Relaxed structures from a DFT study of an O vacancy near the interface of orthorhombic Hf0.5Zr0.5O2(100) on amorphous SiO2

They can include metastable forms and reference structures, such as a clean host or a free molecule. Learned potentials proposed many of the starting structures, and made any amorphous part.

A periodic cell (Hf25O173Si37Zr25, charge +1, net moment 1 μB), relaxed in r2SCAN:
260
Lattice="11.3069 0 0 0.0483 11.343 0 0 0 25.8547" pbc="T T T"
O 2.949 5.964 0.077
O 5.053 7.592 0.144
O 9.763 7.945 0.082
O 6.756 1.032 0.215
O 7.346 8.86 0.175
O 11.31 10.13 0.198
O 9.347 1.856 0.31
O 0.462 6.778 0.262
O 4.904 4.094 0.388
O 2.562 10.876 0.402
Zr 9.131 4.135 0.948
Hf 1.168 4.953 0.914
Hf 3.625 9.148 0.857
Zr 2.448 1.791 0.982
Zr 4.644 5.805 1.3
Hf 8.2 7.392 1.35
Zr 6.761 10.639 1.336
Hf 5.928 2.762 1.351
Zr 11.329 8.438 1.385
Hf 10.466 0.527 1.452
O 6.599 6.191 1.847
O 8.756 10.776 1.764
O 4.257 1.608 1.851
O 10.945 3.779 1.865
O 1.955 8.69 1.947
O 7.667 3.332 2.439
O 5.055 10.194 2.408
O 0.986 0.989 2.514
O 2.01 3.364 2.455
O 3.033 5.583 2.561
O 8.891 5.604 2.577
O 4.21 7.835 2.569
O 9.738 7.954 2.612
O 6.505 1.016 2.773
O 7.332 8.85 2.837
O 10.961 10.201 2.775
O 0.617 6.493 2.872
O 5.24 4.12 2.969
O 9.818 1.642 3.099
Zr 0.242 2.863 3.626
Zr 2.442 7.396 3.611
Zr 4.675 0.625 3.732
Zr 7.047 5.141 3.652
Zr 9.182 9.725 3.745
Hf 5.592 8.633 3.944
Hf 7.976 1.854 4.024
Hf 3.395 4.122 4.002
Hf 10.256 6.352 4.038
Hf 1.144 10.92 4.077
O 3.491 2.067 4.481
O 10.359 4.292 4.514
O 5.823 6.587 4.452
O 1.275 8.856 4.532
O 8.092 11.169 4.564
O 5.052 10.367 5.037
O 0.474 1.316 5.077
O 7.286 3.582 5.058
O 2.744 5.855 5.08
O 9.558 8.129 5.08
O 1.659 3.594 5.236
O 8.451 5.862 5.219
O 3.915 8.126 5.227
O 6.147 1.332 5.335
O 10.717 10.417 5.311
O 6.983 8.858 5.611
O 4.68 4.302 5.699
O 0.177 6.557 5.711
O 2.505 11.141 5.671
O 9.17 2.061 5.761
Zr 2.302 1.855 6.313
Zr 9.101 4.122 6.318
Zr 4.567 6.38 6.278
Zr 0.065 8.65 6.309
Zr 6.848 10.923 6.317
Hf 8.102 7.466 6.606
Hf 3.636 9.72 6.628
Hf 10.346 0.678 6.665
Hf 5.843 2.931 6.678
Hf 1.35 5.171 6.663
O 6.418 6.265 7.1
O 1.923 8.606 7.137
O 4.131 1.782 7.195
O 10.942 4.011 7.174
O 8.67 10.868 7.187
O 0.829 1.155 7.621
O 7.617 3.47 7.724
O 3.133 5.698 7.677
O 9.877 7.984 7.656
O 5.393 10.268 7.665
O 8.77 5.726 7.847
O 4.275 8.015 7.847
O 1.985 3.433 7.947
O 11.021 10.25 7.857
O 6.522 1.196 7.98
O 0.743 6.308 8.339
O 7.491 8.605 8.304
O 9.758 1.79 8.434
O 5.226 3.992 8.422
O 3.052 10.855 8.365
Zr 6.937 5.257 8.933
Zr 2.505 7.465 8.895
Zr 9.205 9.769 8.918
Zr 4.744 0.679 8.985
Zr 0.178 2.922 8.982
Hf 10.204 6.455 9.198
Hf 1.212 10.859 9.17
Hf 5.688 8.739 9.304
Hf 7.921 1.965 9.375
Hf 3.417 4.07 9.374
O 5.685 6.645 9.681
O 1.2 8.798 9.652
O 10.3 4.39 9.83
O 3.516 2.002 9.998
O 8.268 11.313 9.971
O 0.615 1.248 10.133
O 9.601 8.188 10.244
O 2.719 5.857 10.263
O 5.142 10.497 10.268
O 7.293 3.74 10.421
O 8.403 6.014 10.411
O 10.703 10.415 10.387
O 3.887 8.239 10.539
O 6.176 1.492 10.641
O 1.595 3.579 10.647
O 7.028 8.985 10.927
O 11.307 6.579 11.029
O 4.657 4.332 11.06
O 2.246 10.866 11.13
O 9.155 2.238 11.16
Zr 2.172 1.582 11.546
Zr 9.035 4.316 11.519
Zr 4.445 6.441 11.467
Zr 0.143 8.701 11.469
Hf 10.004 0.448 11.699
Zr 6.744 10.993 11.7
Hf 1.223 5.301 11.883
Hf 8.241 7.599 11.854
Hf 5.896 3.079 12.139
O 6.381 6.425 12.16
O 1.845 8.252 12.289
Hf 3.359 9.549 12.332
O 10.86 4.022 12.539
O 0.27 1.513 12.634
O 8.47 11.137 12.606
O 3.007 5.832 12.856
O 9.898 8.222 12.897
O 3.476 0.992 12.974
O 8.776 5.851 13.008
O 10.989 10.365 12.968
O 5.184 10.409 13.106
O 6.087 1.297 13.156
O 7.444 3.853 13.242
O 4.613 7.79 13.189
O 1.887 3.298 13.296
Si 0.271 2.901 13.445
O 7.287 8.345 13.528
O 4.521 3.438 13.591
Si 6.106 7.29 13.579
Si 4.801 0.521 13.805
O 0.798 5.882 13.802
Si 10.353 9.309 14.043
Si 7.811 5.195 14.166
O 2.709 9.89 14.186
Si 3.156 3.521 14.416
Si 2.281 6.143 14.353
O 6.492 6.076 14.626
O 0.326 8.732 14.826
O 11.015 2.685 14.892
O 2.886 4.901 15.203
O 2.559 7.465 15.208
Si 1.892 8.948 15.2
O 9.222 9.621 15.151
O 4.755 0.668 15.427
O 2.854 2.349 15.494
O 8.699 4.991 15.492
O 0.375 0.282 15.992
Si 11.06 1.749 16.214
Si 4.092 1.821 16.391
O 9.554 7.353 16.442
O 5.051 3.138 16.549
O 9.512 1.544 16.628
Si 9.244 8.941 16.64
Si 9.43 5.768 16.728
O 1.812 9.555 16.717
O 10.82 4.998 17.051
Si 0.574 10.494 17.174
O 0.554 2.613 17.318
O 7.496 3.049 17.338
O 7.817 9.126 17.43
O 10.479 9.678 17.411
Si 6.035 3.561 17.764
O 3.666 1.377 17.896
Si 8.701 2.15 17.886
Si 11.095 3.795 18.12
O 6.094 5.142 18.14
O 8.642 5.568 18.105
O 0.892 11.321 18.534
O 8.083 0.929 18.73
O 9.743 3.089 18.711
Si 7.107 8.89 18.896
Si 7.34 5.785 18.998
O 5.551 2.732 19.064
O 5.492 9.064 19.157
O 0.697 4.3 19.328
O 7.317 7.353 19.31
Si 4.247 1.824 19.364
O 1.33 6.87 19.667
O 7.833 9.915 19.914
Si 8.47 0.026 20.008
O 0.559 9.32 20.047
Si 0.337 10.904 19.997
O 10.096 11.233 20.113
O 4.705 0.513 20.165
O 3.284 2.63 20.409
O 7.477 4.989 20.391
Si 1.181 5.412 20.358
O 3.112 8.725 20.388
Si 1.585 8.209 20.547
Si 4.721 8.779 20.576
O 2.631 5.069 20.955
O 1.016 0.327 21.204
O 5.087 4.318 21.242
O 7.998 0.806 21.317
O 5.232 7.41 21.285
Si 3.57 3.872 21.445
O 0.163 5.526 21.622
Si 4.705 0.121 21.741
Si 6.611 4.555 21.68
O 5.102 9.897 21.693
O 1.129 7.916 22.084
O 7.247 3.202 22.268
O 3.289 0.343 22.435
Si 7.253 1.609 22.463
Si 1.713 0.546 22.627
O 5.755 1.016 22.583
O 6.571 5.74 22.791
Si 0.474 6.603 22.796
Si 5.529 6.979 22.817
O 3.363 3.622 23.043
O 1.409 2.029 23.213
O 4.15 6.614 23.566
O 10.448 6.79 23.686
O 6.234 8.188 23.667
O 8.1 1.353 23.827
O 1.647 6.117 23.79
O 1.265 10.819 23.758
Si 2.523 2.79 24.146
Si 2.878 6.847 24.551
O 3.359 1.725 25.016
O 2.726 8.386 25.051
Si 5.981 8.643 25.171
Si 7.958 1.857 25.326
Si 10.25 6.445 25.269
Si 1.196 10.988 25.349
O 1.863 3.538 25.495
O 10.716 4.807 25.534
O 5.272 10.051 25.594
O 7.464 3.368 25.665
O 0.623 1.12 25.84
O 8.66 5.9 25.791

A periodic cell (Hf25O173Si37Zr25, charge +2), relaxed in r2SCAN:
260
Lattice="11.3069 0 0 0.0483 11.343 0 0 0 25.8547" pbc="T T T"
O 0.627 1.116 0.018
O 2.947 5.952 0.07
O 5.044 7.581 0.128
O 9.773 7.946 0.088
O 6.745 1.027 0.218
O 7.339 8.867 0.156
O 11.325 10.121 0.243
O 9.344 1.839 0.315
O 0.461 6.768 0.274
O 4.889 4.085 0.39
O 2.58 10.884 0.392
Hf 3.599 9.13 0.828
Zr 9.133 4.131 0.938
Hf 1.167 4.921 0.86
Zr 2.473 1.788 0.954
Hf 5.931 2.764 1.343
Zr 4.637 5.804 1.294
Hf 8.187 7.386 1.315
Zr 6.728 10.635 1.333
Zr 11.325 8.405 1.426
Hf 10.457 0.5 1.454
O 8.715 10.797 1.746
O 6.594 6.187 1.834
O 4.26 1.59 1.883
O 10.951 3.786 1.862
O 1.951 8.792 2.011
O 7.676 3.336 2.435
O 2.016 3.354 2.431
O 4.205 7.85 2.546
O 4.977 10.267 2.464
O 1.053 0.906 2.562
O 3.024 5.597 2.566
O 8.89 5.593 2.565
O 9.684 7.942 2.61
O 6.535 1.047 2.778
O 7.279 8.882 2.798
O 10.872 10.176 2.796
O 0.605 6.583 2.876
O 5.243 4.124 2.963
O 9.859 1.639 3.097
Zr 0.262 2.863 3.616
Zr 7.048 5.148 3.645
Zr 2.436 7.407 3.611
Zr 4.796 0.686 3.781
Zr 9.091 9.689 3.757
Hf 5.571 8.644 3.942
Hf 8.023 1.881 4.024
Hf 3.403 4.133 3.995
Hf 10.245 6.351 4.036
Hf 0.978 10.889 4.147
O 5.822 6.607 4.442
O 3.527 2.071 4.461
O 10.377 4.286 4.504
O 1.247 8.855 4.56
O 8.093 11.2 4.561
O 5.081 10.392 5.048
O 0.44 1.328 5.112
O 7.296 3.595 5.053
O 2.739 5.864 5.08
O 9.567 8.122 5.082
O 1.682 3.581 5.223
O 8.453 5.864 5.21
O 3.902 8.151 5.204
O 6.165 1.355 5.319
O 10.674 10.418 5.342
O 2.574 11.135 5.465
O 7.03 8.881 5.561
O 4.685 4.318 5.686
O 0.167 6.544 5.713
O 9.165 2.072 5.769
Zr 2.308 1.849 6.294
Zr 9.106 4.135 6.324
Zr 4.563 6.392 6.274
Zr 0.057 8.62 6.341
Zr 6.862 10.934 6.331
Hf 8.098 7.468 6.606
Hf 3.636 9.74 6.619
Hf 10.334 0.701 6.705
Hf 5.849 2.956 6.682
Hf 1.355 5.168 6.664
O 6.416 6.269 7.087
O 1.925 8.639 7.133
O 4.139 1.783 7.161
O 10.95 4.009 7.17
O 8.67 10.879 7.198
O 0.852 1.14 7.613
O 7.624 3.479 7.723
O 3.138 5.707 7.673
O 9.864 7.981 7.662
O 5.395 10.277 7.655
O 8.771 5.731 7.842
O 4.276 8.031 7.818
O 1.994 3.433 7.931
O 11.01 10.252 7.868
O 6.525 1.21 7.964
O 0.745 6.327 8.32
O 7.481 8.618 8.277
O 3.038 10.89 8.298
O 9.767 1.801 8.438
O 5.227 3.993 8.411
Zr 6.941 5.264 8.938
Zr 2.513 7.475 8.894
Zr 9.198 9.77 8.934
Zr 4.751 0.693 8.976
Zr 0.193 2.933 8.988
Hf 10.209 6.453 9.206
Hf 1.213 10.86 9.172
Hf 5.687 8.746 9.3
Hf 7.922 1.975 9.384
Hf 3.419 4.077 9.376
O 1.202 8.801 9.646
O 5.683 6.652 9.664
O 10.306 4.392 9.827
O 3.516 2.007 9.981
O 8.266 11.323 9.963
O 0.615 1.252 10.124
O 9.604 8.188 10.241
O 2.716 5.866 10.256
O 5.136 10.508 10.25
O 7.295 3.748 10.417
O 8.407 6.017 10.408
O 10.704 10.419 10.392
O 3.888 8.246 10.517
O 6.175 1.5 10.625
O 1.601 3.584 10.636
O 7.038 8.995 10.902
O 4.659 4.341 11.048
O 11.31 6.58 11.026
O 2.255 10.871 11.109
O 9.152 2.242 11.161
Zr 2.176 1.584 11.542
Zr 9.035 4.32 11.527
Zr 4.44 6.451 11.462
Zr 0.145 8.703 11.474
Hf 10.008 0.45 11.707
Zr 6.745 10.999 11.693
Hf 1.226 5.304 11.889
Hf 8.242 7.606 11.855
Hf 5.895 3.087 12.142
O 6.377 6.439 12.148
O 1.854 8.255 12.275
Hf 3.36 9.559 12.341
O 10.863 4.023 12.536
O 0.279 1.516 12.624
O 8.467 11.137 12.598
O 3.014 5.835 12.854
O 9.9 8.225 12.893
O 3.481 0.984 12.961
O 8.772 5.858 13.005
O 10.99 10.367 12.971
O 6.089 1.302 13.141
O 5.193 10.413 13.098
O 7.443 3.864 13.234
O 4.61 7.806 13.173
O 1.89 3.304 13.288
Si 0.275 2.901 13.445
O 7.282 8.36 13.512
O 4.518 3.439 13.581
Si 6.102 7.303 13.57
Si 4.807 0.524 13.8
O 0.805 5.888 13.8
Si 10.357 9.307 14.048
Si 7.808 5.205 14.168
O 2.706 9.895 14.183
Si 3.157 3.522 14.416
Si 2.288 6.146 14.354
O 6.486 6.089 14.615
O 0.335 8.725 14.816
O 11.018 2.675 14.887
O 2.89 4.901 15.201
O 2.574 7.47 15.201
Si 1.895 8.948 15.204
O 9.225 9.614 15.152
O 4.76 0.671 15.418
O 2.855 2.344 15.483
O 8.692 4.995 15.49
O 0.377 0.273 15.995
Si 11.058 1.74 16.213
Si 4.091 1.82 16.388
O 9.56 7.347 16.44
O 5.045 3.139 16.549
O 9.508 1.538 16.618
Si 9.248 8.933 16.645
Si 9.43 5.764 16.731
O 1.816 9.551 16.718
O 10.816 4.986 17.044
Si 0.577 10.489 17.179
O 0.552 2.603 17.316
O 7.492 3.043 17.328
O 7.821 9.117 17.431
O 10.485 9.669 17.412
Si 6.035 3.553 17.766
O 3.661 1.367 17.886
Si 8.696 2.142 17.877
Si 11.09 3.784 18.116
O 8.64 5.564 18.106
O 6.095 5.131 18.154
O 0.896 11.305 18.544
O 8.078 0.919 18.718
O 9.738 3.079 18.705
Si 7.107 8.883 18.895
Si 7.342 5.779 19.005
O 5.552 2.709 19.06
O 5.49 9.055 19.142
O 0.69 4.29 19.325
O 7.318 7.348 19.317
Si 4.242 1.811 19.355
O 1.323 6.863 19.661
O 7.824 9.913 19.916
Si 8.462 0.025 20.003
Si 0.326 10.89 20.002
O 0.538 9.305 20.063
O 10.089 11.232 20.112
O 4.679 0.497 20.163
O 3.28 2.626 20.396
O 7.487 4.987 20.402
Si 1.17 5.406 20.35
O 3.104 8.728 20.368
Si 1.583 8.2 20.54
Si 4.713 8.772 20.555
O 2.617 5.064 20.959
O 1.009 0.305 21.213
O 5.084 4.328 21.213
O 7.991 0.815 21.308
O 5.215 7.399 21.268
Si 3.572 3.872 21.421
O 0.148 5.524 21.614
Si 4.697 0.101 21.736
Si 6.603 4.554 21.677
O 5.102 9.881 21.68
O 1.158 7.896 22.088
O 7.22 3.2 22.283
O 3.285 0.299 22.453
Si 7.239 1.604 22.457
Si 1.71 0.518 22.63
O 5.746 1 22.579
O 6.548 5.737 22.793
Si 0.471 6.595 22.785
Si 5.512 6.979 22.798
O 3.384 3.613 23.023
O 1.427 2.005 23.216
O 4.127 6.628 23.551
O 10.45 6.802 23.683
O 6.213 8.193 23.653
O 8.086 1.342 23.826
O 1.625 6.088 23.8
O 1.246 10.811 23.777
Si 2.55 2.776 24.118
Si 2.86 6.829 24.538
O 3.397 1.733 25.013
O 2.685 8.365 25.063
Si 5.972 8.636 25.158
Si 7.955 1.843 25.324
Si 10.255 6.449 25.259
Si 1.192 10.98 25.365
O 1.87 3.52 25.463
O 10.715 4.801 25.514
O 5.255 10.038 25.618
O 7.464 3.357 25.67
O 8.665 5.9 25.778

A periodic cell (Hf25O173Si37Zr25), relaxed in r2SCAN:
260
Lattice="11.3069 0 0 0.0483 11.343 0 0 0 25.8547" pbc="T T T"
O 9.725 7.95 0.034
O 2.929 5.978 0.09
O 11.225 10.181 0.098
O 6.744 1.044 0.201
O 5.018 7.614 0.169
O 7.316 8.857 0.205
O 9.326 1.871 0.296
O 0.413 6.765 0.291
O 4.917 4.111 0.379
O 2.481 10.854 0.382
Hf 3.6 9.189 0.921
Zr 2.433 1.736 1.038
Zr 9.129 4.122 0.951
Hf 1.162 4.959 0.966
Zr 4.641 5.815 1.296
Zr 11.297 8.524 1.28
Zr 6.775 10.662 1.336
Hf 10.444 0.56 1.439
Hf 5.922 2.772 1.358
Hf 8.206 7.397 1.367
O 4.28 1.615 1.82
O 8.772 10.751 1.761
O 10.934 3.741 1.861
O 6.596 6.204 1.855
O 1.908 8.548 1.882
O 7.665 3.324 2.44
O 5.115 10.13 2.382
O 0.914 1.032 2.474
O 2.006 3.345 2.494
O 3.055 5.557 2.555
O 8.888 5.605 2.584
O 4.191 7.826 2.598
O 9.806 7.943 2.583
O 11.014 10.21 2.726
O 6.489 0.988 2.773
O 0.649 6.31 2.913
O 7.382 8.803 2.878
O 5.247 4.114 2.972
O 9.78 1.631 3.101
Zr 0.226 2.85 3.635
Zr 2.424 7.37 3.605
Zr 4.549 0.548 3.679
Zr 7.051 5.133 3.651
Zr 9.239 9.726 3.73
Hf 5.608 8.613 3.94
Hf 7.935 1.825 4.027
Hf 3.398 4.109 4.004
Hf 10.275 6.332 4.026
Hf 1.263 10.923 3.986
O 3.509 2.072 4.494
O 10.343 4.279 4.523
O 5.826 6.565 4.461
O 1.279 8.85 4.5
O 8.105 11.134 4.561
O 0.515 1.286 5.041
O 5.067 10.345 5.021
O 7.285 3.575 5.061
O 2.753 5.841 5.084
O 9.562 8.114 5.062
O 1.654 3.587 5.25
O 8.454 5.851 5.227
O 3.93 8.104 5.244
O 10.708 10.401 5.294
O 6.191 1.317 5.377
O 6.971 8.832 5.638
O 4.686 4.291 5.711
O 0.188 6.558 5.713
O 2.533 11.136 5.673
O 9.187 2.052 5.754
Zr 2.312 1.845 6.301
Zr 9.102 4.107 6.309
Zr 4.576 6.366 6.276
Zr 0.071 8.659 6.276
Zr 6.855 10.906 6.303
Hf 10.362 0.656 6.624
Hf 8.113 7.456 6.596
Hf 3.65 9.704 6.611
Hf 5.851 2.914 6.673
Hf 1.355 5.166 6.657
O 6.426 6.261 7.11
O 1.926 8.602 7.13
O 4.137 1.779 7.207
O 10.944 4.013 7.178
O 8.676 10.87 7.193
O 0.826 1.153 7.603
O 9.887 7.984 7.648
O 7.62 3.46 7.728
O 3.135 5.691 7.681
O 5.396 10.261 7.664
O 11.034 10.244 7.845
O 8.776 5.719 7.852
O 4.279 8.008 7.86
O 6.524 1.186 8.01
O 1.989 3.424 7.953
O 0.749 6.302 8.345
O 7.504 8.601 8.318
O 9.763 1.785 8.434
O 5.232 3.993 8.431
O 3.059 10.85 8.366
Zr 6.94 5.253 8.926
Zr 2.506 7.462 8.884
Zr 9.217 9.77 8.903
Zr 4.744 0.671 8.981
Zr 0.174 2.917 8.968
Hf 10.208 6.456 9.188
Hf 1.218 10.857 9.154
Hf 5.696 8.737 9.298
Hf 7.929 1.96 9.368
Hf 3.421 4.069 9.364
O 5.693 6.644 9.689
O 1.209 8.798 9.654
O 10.306 4.391 9.832
O 3.528 2.003 10.005
O 8.289 11.311 9.992
O 0.634 1.245 10.12
O 9.605 8.188 10.242
O 2.726 5.856 10.264
O 5.15 10.492 10.272
O 7.297 3.736 10.425
O 8.408 6.014 10.413
O 10.714 10.415 10.379
O 3.89 8.238 10.55
O 1.598 3.578 10.649
O 6.186 1.488 10.659
O 7.027 8.983 10.942
O 11.312 6.582 11.027
O 4.659 4.33 11.067
O 2.259 10.865 11.13
O 9.164 2.242 11.163
Zr 2.176 1.583 11.536
Zr 9.04 4.316 11.512
Zr 4.453 6.438 11.464
Zr 0.145 8.702 11.459
Hf 9.992 0.444 11.686
Zr 6.746 10.993 11.705
Hf 8.243 7.597 11.848
Hf 1.229 5.301 11.871
Hf 5.902 3.076 12.135
O 6.389 6.418 12.166
O 1.842 8.258 12.298
Hf 3.363 9.545 12.319
O 10.864 4.027 12.535
O 0.267 1.513 12.623
O 8.47 11.142 12.62
O 3.007 5.837 12.854
O 9.898 8.222 12.895
O 3.474 1.005 12.982
O 8.783 5.849 13.011
O 10.988 10.368 12.963
O 5.178 10.413 13.112
O 6.087 1.299 13.17
O 7.449 3.848 13.246
O 4.619 7.784 13.195
O 1.89 3.3 13.294
Si 0.274 2.901 13.431
O 7.295 8.338 13.536
O 4.528 3.445 13.598
Si 6.113 7.285 13.581
Si 4.795 0.526 13.808
O 0.796 5.886 13.797
Si 10.349 9.314 14.034
Si 7.816 5.192 14.163
O 2.712 9.894 14.184
Si 2.277 6.149 14.345
Si 3.158 3.529 14.411
O 6.497 6.071 14.632
O 0.318 8.744 14.83
O 11.023 2.696 14.884
O 9.217 9.625 15.145
O 2.884 4.908 15.199
O 2.549 7.47 15.209
Si 1.888 8.955 15.193
O 4.747 0.673 15.435
O 2.854 2.364 15.499
O 8.701 4.991 15.496
O 0.365 0.292 15.982
Si 11.063 1.765 16.205
Si 4.089 1.832 16.395
O 9.541 7.358 16.45
O 9.514 1.569 16.621
O 5.058 3.143 16.557
Si 9.234 8.948 16.634
Si 9.425 5.771 16.731
O 1.805 9.567 16.712
O 10.82 5.012 17.059
Si 0.563 10.503 17.162
O 0.558 2.627 17.312
O 7.499 3.059 17.357
O 7.807 9.14 17.427
O 10.469 9.686 17.407
Si 6.036 3.568 17.774
O 3.658 1.4 17.903
Si 8.712 2.162 17.889
Si 11.105 3.807 18.122
O 6.092 5.149 18.149
O 8.639 5.566 18.11
O 0.82 0 18.517
O 8.106 0.929 18.723
O 9.756 3.096 18.718
Si 7.101 8.9 18.895
Si 7.338 5.793 19.004
O 5.55 2.74 19.075
O 5.488 9.063 19.168
O 0.711 4.313 19.327
O 7.323 7.364 19.302
Si 4.244 1.836 19.374
O 1.347 6.876 19.685
O 7.826 9.924 19.912
Si 8.473 0.03 20.01
O 0.596 9.347 20.041
Si 0.344 10.926 19.991
O 10.096 11.216 20.133
O 4.7 0.512 20.156
O 3.293 2.635 20.435
O 7.47 5.013 20.405
Si 1.189 5.416 20.374
O 3.121 8.723 20.426
Si 1.588 8.217 20.567
Si 4.73 8.784 20.599
O 2.63 5.062 20.985
O 1.025 0.39 21.168
O 7.991 0.823 21.306
O 5.086 4.329 21.258
O 5.249 7.42 21.309
Si 3.573 3.871 21.487
O 0.162 5.529 21.626
Si 4.702 0.134 21.737
Si 6.607 4.574 21.696
O 5.118 9.914 21.699
O 1.089 7.93 22.088
O 7.255 3.219 22.264
O 3.281 0.35 22.418
Si 7.25 1.625 22.457
Si 1.709 0.595 22.604
O 5.747 1.046 22.566
O 6.567 5.749 22.813
Si 0.463 6.605 22.808
Si 5.523 6.989 22.849
O 3.384 3.618 23.082
O 1.415 2.071 23.202
O 4.138 6.626 23.581
O 10.43 6.764 23.688
O 6.223 8.197 23.698
O 1.231 10.857 23.705
O 8.091 1.359 23.817
O 1.644 6.145 23.796
Si 2.52 2.795 24.192
Si 2.868 6.876 24.578
O 3.322 1.686 25.031
O 2.716 8.414 25.062
Si 5.948 8.661 25.201
Si 7.938 1.874 25.315
Si 10.232 6.424 25.278
Si 1.147 11.03 25.296
O 1.876 3.547 25.534
O 10.707 4.788 25.538
O 5.249 10.075 25.595
O 7.454 3.384 25.651
O 0.593 1.153 25.81
O 8.654 5.89 25.809
